Relaxed structures: Si0.1875Ge0.8125/Si0.3125Ge0.6875 on Si0.5Ge0.5(001)

Each layer is strained to the substrate's lattice, and an alloy is one quasirandom cell.

A superlattice of the two layers (Ge73Si23), relaxed in r2SCAN:
96
Lattice="7.8362 0 0 0 7.8362 0 0 0 33.756" pbc="T T T"
Ge 3.944 0.023 0.731
Ge 0.005 3.914 0.716
Ge 3.912 3.893 0.695
Ge 7.811 0.003 0.758
Ge 1.959 3.885 2.147
Ge 5.876 3.94 2.135
Si 5.874 7.815 2.149
Ge 1.962 0.031 2.161
Ge 5.884 1.935 3.522
Ge 1.952 5.87 3.549
Si 5.882 5.899 3.516
Si 1.95 1.965 3.557
Ge 3.899 1.962 4.923
Ge 3.953 5.876 4.919
Ge 0.016 1.962 4.968
Ge 7.799 5.876 4.961
Ge 3.919 0 6.342
Si 7.834 7.835 6.338
Ge 3.95 3.919 6.361
Si 7.806 3.92 6.358
Ge 5.905 0.004 7.737
Ge 1.931 3.923 7.739
Si 5.905 3.915 7.738
Ge 1.929 7.832 7.737
Ge 5.886 1.987 9.142
Ge 5.886 5.85 9.142
Ge 1.951 1.955 9.175
Ge 1.952 5.881 9.174
Ge 3.934 1.958 10.585
Ge 7.821 1.958 10.598
Ge 3.925 5.877 10.585
Ge 7.83 5.877 10.596
Ge 3.921 3.918 12.017
Ge 7.834 3.918 12.017
Ge 3.952 7.835 12.03
Ge 7.804 7.834 12.03
Ge 1.955 0.026 13.433
Ge 1.955 3.891 13.443
Si 5.883 7.81 13.443
Ge 5.882 3.946 13.453
Ge 5.885 1.927 14.822
Si 1.952 1.956 14.833
Ge 1.946 5.879 14.836
Si 5.891 5.909 14.827
Ge 3.892 1.952 16.212
Ge 3.946 5.887 16.211
Ge 0.027 1.95 16.255
Ge 7.81 5.887 16.27
Ge 3.924 3.919 17.632
Si 7.831 3.91 17.631
Si 0.025 0.01 17.662
Ge 3.891 0.001 17.655
Si 1.936 0.003 19.03
Ge 5.9 0.013 19.034
Ge 1.929 3.916 19.028
Ge 5.908 3.906 19.042
Ge 1.945 5.907 20.423
Ge 1.974 1.93 20.451
Ge 5.86 1.955 20.487
Ge 5.891 5.882 20.451
Ge 0.005 1.929 21.898
Si 3.91 1.955 21.858
Ge 0.01 5.909 21.884
Ge 3.908 5.88 21.85
Ge 3.911 0.027 23.263
Ge 0.01 3.928 23.283
Ge 3.906 3.89 23.259
Si 0.006 7.828 23.288
Ge 1.932 0.002 24.696
Ge 1.959 3.915 24.721
Ge 5.875 3.942 24.695
Ge 5.903 7.812 24.671
Si 1.923 1.954 26.086
Ge 5.917 1.95 26.093
Si 1.976 5.882 26.08
Si 5.861 5.886 26.086
Ge 3.888 1.949 27.435
Si 3.913 5.888 27.412
Si 0.032 1.955 27.488
Ge 0.007 5.88 27.465
Si 0.031 0.024 28.847
Si 0.008 3.894 28.827
Ge 3.913 3.95 28.812
Ge 3.888 7.804 28.839
Si 1.938 0.002 30.224
Ge 5.9 0.004 30.215
Ge 1.937 3.916 30.233
Ge 5.902 3.913 30.215
Ge 1.946 5.91 31.625
Ge 5.89 5.878 31.641
Ge 1.987 1.925 31.651
Ge 5.848 1.957 31.656
Si 3.922 1.948 33.061
Ge 7.831 1.947 33.06
Ge 0.006 5.888 33.075
Ge 3.912 5.886 33.052
